Relaxed structures: ZrNbSe4

Sheets with different numbers of (100) layers were taken from layered ZrNbSe4, stacked as in the bulk. Indices refer to the conventional cell of the ordered crystal (P2/m). On the hexagonal axes of the simpler crystal in which Zr and Nb aren't told apart, (100) is of the type {0001}. Each sheet stands free in vacuum, and its atoms and in-plane lattice relaxed.

ZrNbSe4 (P2/m), relaxed in r2SCAN+D3(BJ):
{"group": "P2/m", "cell": {"a": 6.186, "b": 3.617, "c": 6.298, "beta": 90.15}, "sites": [["Nb", "1f", 0, 0.5, 0.5], ["Se", "2m", 0.2592, 0, 0.341], ["Se", "2n", 0.2627, 0.5, 0.8253], ["Zr", "1a", 0, 0, 0]]}

A sheet of ZrNbSe4 (P2/m), 1 layer, relaxed in r2SCAN+D3(BJ):
6
Lattice="3.6309 0 0 0 6.3121 0 0 0 16.3122" pbc="T T F"
Se 1.815 5.21 6.533
Se 0 2.153 6.555
Zr 0 0 8.156
Nb 1.815 3.156 8.156
Se 1.815 1.102 9.779
Se 0 4.159 9.757

A sheet of ZrNbSe4 (P2/m), 1 layer, relaxed in rVV10:
6
Lattice="3.6669 0 0 0 6.3687 0 0 0 16.3122" pbc="T T F"
Se 0 2.171 6.524
Se 1.833 5.262 6.503
Zr 0 0 8.156
Nb 1.833 3.184 8.156
Se 1.833 1.107 9.809
Se 0 4.197 9.788

A sheet of ZrNbSe4 (P2/m), 2 layers, relaxed in r2SCAN+D3(BJ):
12
Lattice="3.625 0 0 0 6.3014 0 0 0 22.5333" pbc="T T F"
Se 1.813 5.207 6.543
Se 0 2.16 6.569
Zr 0 0.006 8.165
Nb 1.813 3.154 8.18
Se 1.813 1.106 9.792
Se 0 4.164 9.773
Se 1.813 5.204 12.741
Se 0 2.147 12.76
Zr 0 0.003 14.369
Nb 1.813 3.157 14.354
Se 1.813 1.104 15.99
Se 0 4.151 15.965

A sheet of ZrNbSe4 (P2/m), 2 layers, relaxed in rVV10:
12
Lattice="3.6643 0 0 0 6.3645 0 0 0 22.5333" pbc="T T F"
Se 0 2.182 6.52
Se 1.832 5.263 6.495
Zr 0 0.005 8.144
Nb 1.832 3.183 8.165
Se 1.832 1.113 9.805
Se 0 4.209 9.789
Se 0 2.165 12.744
Se 1.832 5.261 12.728
Zr 0 0.004 14.39
Nb 1.832 3.19 14.369
Se 1.832 1.111 16.038
Se 0 4.192 16.013
